Relaxed crystal structures

NaBiNi2O6 (P312), relaxed in r2SCAN:
{"group": "P312", "cell": {"a": 5.205, "c": 5.666}, "sites": [["Bi", "1a", 0, 0, 0], ["Ni", "1c", "1/3", "2/3", 0], ["Ni", "1e", "2/3", "1/3", 0], ["Na", "1d", "1/3", "2/3", 0.5], ["O", "6l", 0.3676, 0.0212, 0.1806]]}

Ba2CaBiO6 (Fm-3m), relaxed in r2SCAN:
{"group": "Fm-3m", "cell": {"a": 8.655}, "sites": [["Ba", "8c", 0.25, 0.25, 0.25], ["Ca", "4b", 0.5, 0.5, 0.5], ["Bi", "4a", 0, 0, 0], ["O", "24e", 0.24, 0, 0]]}

Ba2CaBiO6 (R-3), relaxed in r2SCAN:
{"group": "R-3", "cell": {"a": 6.155, "c": 14.783}, "sites": [["Ba", "6c", 0, 0, 0.251], ["Ca", "3a", 0, 0, 0], ["Bi", "3b", 0, 0, 0.5], ["O", "18f", 0.0172, 0.4548, 0.2473]]}

Ba2BiNiO6 (Fm-3m), relaxed in r2SCAN:
{"group": "Fm-3m", "cell": {"a": 8.167}, "sites": [["Ba", "8c", 0.25, 0.25, 0.25], ["Bi", "4a", 0, 0, 0], ["Ni", "4b", 0.5, 0.5, 0.5], ["O", "24e", 0.2621, 0, 0]]}

NaBiO3 (R3c), relaxed in r2SCAN:
{"group": "R3c", "cell": {"a": 5.673, "c": 14.172}, "sites": [["Na", "6a", 0, 0, 0.28], ["Bi", "6a", 0, 0, 0.0063], ["O", "18b", 0.4028, 0.0154, 0.2459]]}

NaBiO3 (R3c), relaxed in HSE06:
{"group": "R3c", "cell": {"a": 5.648, "c": 14.098}, "sites": [["Na", "6a", 0, 0, 0.28], ["Bi", "6a", 0, 0, 0.0089], ["O", "18b", 0.4063, 0.0119, 0.2506]]}

KNaBi2O6 (R3), relaxed in r2SCAN:
{"group": "R3", "cell": {"a": 5.831, "c": 14.234}, "sites": [["K", "3a", 0, 0, 0.268], ["Na", "3a", 0, 0, 0.7875], ["Bi", "3a", 0, 0, 0.0184], ["Bi", "3a", 0, 0, 0.5166], ["O", "9b", 0.4453, 0.0107, 0.261], ["O", "9b", -0.0028, -0.4116, 0.7646]]}
